Relaxed structures: Pm-3n V3Sn(111) on F-43m BeS(111)A

1 cell of V3Sn(111) on 4 of BeS(111)A, with [1-10] along [10-1]; the film is strained by −1.3% and −1.3% in the plane and +1.8% along its normal. The learned potential PET-MAD placed the film on the substrate, for up to three pairs of terminations. DFT then relaxed up to 6 Å on each side of the interface, with the rest of the substrate held and the rest of the film rigid, and the same atoms of each slab alone.

The interface (32 Be, 32 S, 9 Sn and 27 V atoms), relaxed in r2SCAN+rVV10:
100
Lattice="6.8798 0 0 3.4399 5.9581 0 0 0 48" pbc="T T F"
S 1.736 1 6.736
S 5.148 0.998 6.734
S 3.438 3.955 6.734
Be 3.443 1.986 7.514
Be 6.881 1.561 7.577
Be 4.793 5.174 7.575
Be 8.964 5.174 7.579
S 3.44 1.985 9.623
S 6.879 2.005 9.597
S 5.176 4.955 9.597
S 8.582 4.955 9.6
Be 3.438 0.021 10.307
Be 1.738 2.967 10.307
Be 5.141 2.969 10.306
Be 3.44 5.957 10.314
S 0 0 12.404
S 3.44 0 12.404
S 1.72 2.979 12.404
S 5.16 2.979 12.404
Be 1.72 0.993 13.106
Be 5.16 0.993 13.106
Be 3.44 3.972 13.106
Be 6.88 3.972 13.106
S 1.72 0.993 15.213
S 5.16 0.993 15.213
S 3.44 3.972 15.213
S 6.88 3.972 15.213
Be 3.44 1.986 15.915
Be 6.88 1.986 15.915
Be 5.16 4.965 15.915
Be 8.6 4.965 15.915
S 3.44 1.986 18.021
S 6.88 1.986 18.021
S 5.16 4.965 18.021
S 8.6 4.965 18.021
Be 0 0 18.724
Be 3.44 0 18.724
Be 1.72 2.979 18.724
Be 5.16 2.979 18.724
S 0 0 20.83
S 3.44 0 20.83
S 1.72 2.979 20.83
S 5.16 2.979 20.83
Be 1.72 0.993 21.532
Be 5.16 0.993 21.532
Be 3.44 3.972 21.532
Be 6.88 3.972 21.532
S 1.733 1.008 23.646
S 5.18 0.979 23.641
S 3.412 3.949 23.647
S 6.837 4.011 23.613
Be 6.891 2.038 24.281
Be 8.563 4.939 24.334
Be 5.095 4.981 24.318
Be 3.486 1.962 24.375
S 6.942 2.163 26.328
S 3.574 1.944 26.515
S 8.527 4.94 26.472
S 4.947 5.011 26.464
Be 6.715 0.237 26.999
Be 6.711 5.898 27.048
Be 1.87 2.885 27.166
Be 5.321 3.06 27.471
S 6.499 0.951 28.945
V 7.532 4.474 28.885
V 5.127 5.137 28.974
V 3.938 0.847 29.205
Sn 3.084 3.389 29.651
V 5.821 2.893 30.145
V 1.437 1.267 30.415
V 9.071 5.767 30.672
Sn 6.538 5.277 31.298
V 3.955 1.896 31.829
V 8.364 3.345 31.877
V 3.986 4.806 31.913
Sn 6.568 1.423 32.572
V 8.312 5.347 33.342
V 2.266 0.875 33.35
V 5.695 3.85 33.398
Sn 3.133 3.343 34.051
V 4.883 1.37 34.774
V 7.424 2.839 34.774
V 3.982 5.867 34.77
Sn 6.573 5.344 35.498
V 2.268 1.843 36.148
V 9.137 4.87 36.148
V 4.882 3.362 36.152
Sn 6.577 1.37 36.951
V 3.992 0.81 37.673
V 7.378 3.89 37.669
V 4.912 5.372 37.673
Sn 3.133 3.358 38.164
V 1.411 1.472 39.132
V 5.629 2.81 39.124
V 9.241 5.792 39.128
Sn 6.575 5.339 39.923
V 3.944 1.978 40.329
V 8.411 3.33 40.332
V 3.92 4.743 40.334
Sn 6.563 1.372 41.353

The strained slab of Pm-3n V3Sn(111) alone (9 Sn and 27 V atoms), relaxed in r2SCAN+rVV10:
36
Lattice="6.8798 0 0 3.4399 5.9581 0 0 0 25.6" pbc="T T F"
V 3.752 0.761 6.706
V 7.366 4.138 6.707
V 5.045 5.28 6.707
Sn 3.096 3.393 6.971
V 1.401 1.298 7.915
V 5.76 2.974 7.917
V 9.011 5.905 7.913
Sn 6.537 5.38 8.903
V 3.955 1.951 9.254
V 8.297 3.369 9.259
V 3.915 4.856 9.26
Sn 6.535 1.404 10.064
V 2.214 0.94 10.867
V 5.661 3.85 10.861
V 8.295 5.378 10.866
Sn 3.097 3.39 11.492
V 4.841 1.402 12.241
V 7.383 2.87 12.241
V 3.94 5.898 12.238
Sn 6.532 5.376 12.966
V 2.226 1.874 13.616
V 4.841 3.394 13.619
V 9.095 4.901 13.615
Sn 6.536 1.402 14.418
V 3.951 0.842 15.14
V 7.336 3.922 15.136
V 4.871 5.403 15.14
Sn 3.091 3.389 15.631
V 1.37 1.504 16.599
V 5.587 2.841 16.592
V 9.2 5.823 16.596
Sn 6.533 5.371 17.39
V 3.902 2.009 17.797
V 8.369 3.361 17.799
V 3.879 4.774 17.801
Sn 6.521 1.403 18.82

The interface (32 Be, 32 S, 9 Sn and 27 V atoms), relaxed in r2SCAN+rVV10:
100
Lattice="6.8798 0 0 3.4399 5.9581 0 0 0 48" pbc="T T F"
Be 1.72 2.975 6.79
S 5.16 0.992 7.228
S 3.393 3.945 7.25
S 6.924 3.944 7.25
S 1.721 1.044 7.257
Be 5.157 4.962 7.939
Be 3.545 1.925 8.055
Be 6.775 1.925 8.055
Be 8.598 5.085 8.053
S 5.161 4.962 10.048
S 3.441 1.986 10.135
S 6.879 1.985 10.135
S 8.601 4.966 10.134
Be 3.444 0.003 10.809
Be 6.877 0.002 10.809
Be 1.72 2.979 10.816
Be 5.16 2.973 10.81
S 0 0 12.905
S 3.44 0 12.905
S 1.72 2.979 12.905
S 5.16 2.979 12.905
Be 1.72 0.993 13.607
Be 5.16 0.993 13.607
Be 3.44 3.972 13.607
Be 6.88 3.972 13.607
S 1.72 0.993 15.714
S 5.16 0.993 15.714
S 3.44 3.972 15.714
S 6.88 3.972 15.714
Be 3.44 1.986 16.416
Be 6.88 1.986 16.416
Be 5.16 4.965 16.416
Be 8.6 4.965 16.416
S 3.44 1.986 18.522
S 6.88 1.986 18.522
S 5.16 4.965 18.522
S 8.6 4.965 18.522
Be 0 0 19.224
Be 3.44 0 19.224
Be 1.72 2.979 19.224
Be 5.16 2.979 19.224
S 0 0 21.331
S 3.44 0 21.331
S 1.72 2.979 21.331
S 5.16 2.979 21.331
Be 1.72 0.993 22.033
Be 5.16 0.993 22.033
Be 3.44 3.972 22.033
Be 6.88 3.972 22.033
S 1.718 0.983 24.115
S 5.12 0.959 24.12
S 3.438 3.988 24.163
S 6.904 3.97 24.174
Be 5.176 4.962 24.629
Be 6.837 1.934 24.752
Be 3.423 1.996 24.832
Be 8.624 4.975 25.009
S 6.812 1.919 26.756
S 3.376 1.994 26.869
S 8.745 4.919 27.127
Be 5.162 2.793 27.435
S 5.162 5.053 27.71
Be 8.214 2.903 27.813
Be 2.529 1.101 28.558
V 6.667 0.349 28.689
V 3.365 3.676 28.756
V 7.42 4.961 29.051
Sn 5.871 2.822 29.795
V 5.027 5.522 30.201
V 1.681 2.481 30.283
V 4.092 0.886 30.378
Sn 9.345 4.96 31.022
V 6.75 1.432 31.835
V 4.093 2.956 31.821
V 6.754 4.449 31.768
Sn 2.409 0.947 32.491
V 5.005 0.448 33.172
V 8.47 3.465 33.188
V 4.119 4.942 33.194
Sn 5.865 2.958 33.909
V 6.704 5.464 34.648
V 0.725 0.967 34.652
V 3.267 2.436 34.652
Sn 9.296 4.941 35.376
V 4.99 1.44 36.026
V 7.605 2.959 36.029
V 4.98 4.467 36.026
Sn 2.42 0.967 36.829
V 3.221 3.487 37.546
V 6.715 0.407 37.551
V 7.635 4.968 37.551
Sn 5.855 2.954 38.041
V 4.134 1.069 39.01
V 1.472 2.406 39.002
V 5.084 5.388 39.006
Sn 9.297 4.936 39.8
V 6.666 1.574 40.207
V 4.254 2.927 40.21
V 6.643 4.34 40.211
Sn 2.406 0.969 41.231

The interface (32 Be, 32 S, 9 Sn and 27 V atoms), relaxed in r2SCAN+rVV10:
100
Lattice="6.8798 0 0 3.4399 5.9581 0 0 0 48" pbc="T T F"
S 1.736 1 6.599
S 5.148 0.998 6.598
S 3.438 3.955 6.598
Be 6.881 1.561 7.441
Be 3.443 1.986 7.378
Be 4.793 5.174 7.439
Be 8.964 5.174 7.443
S 3.44 1.985 9.487
S 6.879 2.005 9.461
S 5.176 4.955 9.46
S 8.582 4.955 9.464
Be 3.438 0.021 10.171
Be 1.738 2.967 10.171
Be 5.141 2.969 10.17
Be 3.44 5.957 10.178
S 0 0 12.268
S 3.44 0 12.268
S 1.72 2.979 12.268
S 5.16 2.979 12.268
Be 1.72 0.993 12.97
Be 5.16 0.993 12.97
Be 3.44 3.972 12.97
Be 6.88 3.972 12.97
S 1.72 0.993 15.076
S 5.16 0.993 15.076
S 3.44 3.972 15.076
S 6.88 3.972 15.076
Be 3.44 1.986 15.779
Be 6.88 1.986 15.779
Be 5.16 4.965 15.779
Be 8.6 4.965 15.779
S 3.44 1.986 17.885
S 6.88 1.986 17.885
S 5.16 4.965 17.885
S 8.6 4.965 17.885
Be 0 0 18.587
Be 3.44 0 18.587
Be 1.72 2.979 18.587
Be 5.16 2.979 18.587
S 0 0 20.694
S 3.44 0 20.694
S 1.72 2.979 20.694
S 5.16 2.979 20.694
Be 1.72 0.993 21.396
Be 5.16 0.993 21.396
Be 3.44 3.972 21.396
Be 6.88 3.972 21.396
S 1.72 0.995 23.509
S 5.141 0.994 23.518
S 3.447 3.939 23.515
S 6.89 3.979 23.465
Be 6.873 2.005 24.151
Be 5.172 4.956 24.161
Be 8.613 4.951 24.183
Be 3.416 1.961 24.299
S 6.856 2.026 26.229
S 5.188 4.947 26.25
S 8.635 4.934 26.264
S 3.365 1.925 26.556
Be 5.112 2.962 26.718
Be 0.018 0.023 26.828
Be 6.946 5.782 27.14
Be 8.454 3.039 27.201
S 0.254 0.29 28.8
Sn 7.247 4.382 29.379
V 1.141 1.818 30.306
V 5.522 0.51 30.415
V 4.521 4.899 30.454
Sn 3.7 2.406 30.82
V 6.339 2.881 31.581
V 6.271 5.889 31.638
V 8.935 4.468 31.656
Sn 0.309 0.467 32.512
V 4.569 0.934 33.042
V 4.559 3.881 33.045
V 2.062 2.438 33.061
Sn 7.161 4.384 33.78
V 2.863 4.885 34.547
V 2.035 0.426 34.558
V 6.304 1.924 34.571
Sn 3.738 2.409 35.238
V 8.025 2.929 35.965
V 5.483 4.398 35.965
V 8.022 5.859 35.961
Sn 0.294 0.424 36.69
V 2.843 0.889 37.311
V 5.5 2.4 37.314
V 2.866 3.943 37.309
Sn 7.178 4.4 38.141
V 5.539 0.368 38.909
V 7.936 1.872 38.902
V 4.608 4.997 38.908
Sn 3.734 2.413 39.271
V 2.978 0.013 40.327
V 6.195 2.958 40.323
V 8.911 4.264 40.33
Sn 0.295 0.429 41.243
V 4.426 0.961 41.419
V 2.116 2.554 41.416
V 4.652 3.747 41.414

The strained slab of Pm-3n V3Sn(111) alone (9 Sn and 27 V atoms), relaxed in r2SCAN+rVV10:
36
Lattice="6.8798 0 0 3.4399 5.9581 0 0 0 25.6" pbc="T T F"
Sn 7.172 4.376 6.903
V 5.627 0.472 7.787
V 1.123 1.702 7.775
V 4.437 4.989 7.787
Sn 3.73 2.388 8.248
V 6.383 2.806 9.022
V 8.929 4.48 9.024
V 6.204 5.845 9.024
Sn 0.294 0.409 9.972
V 4.573 0.916 10.463
V 2.037 2.404 10.467
V 4.59 3.858 10.459
Sn 7.173 4.378 11.179
V 2.05 0.407 11.967
V 6.299 1.927 11.967
V 2.855 4.845 11.967
Sn 3.737 2.393 12.644
V 8.024 2.914 13.371
V 5.482 4.382 13.371
V 8.021 5.844 13.367
Sn 0.293 0.408 14.095
V 2.842 0.874 14.717
V 5.499 2.384 14.72
V 2.865 3.927 14.714
Sn 7.177 4.384 15.546
V 5.538 0.352 16.314
V 7.936 1.856 16.308
V 4.607 4.981 16.313
Sn 3.733 2.397 16.676
V 6.194 2.942 17.729
V 8.911 4.248 17.736
V 6.417 5.955 17.732
Sn 0.294 0.413 18.648
V 4.426 0.945 18.824
V 2.115 2.538 18.821
V 4.651 3.731 18.82
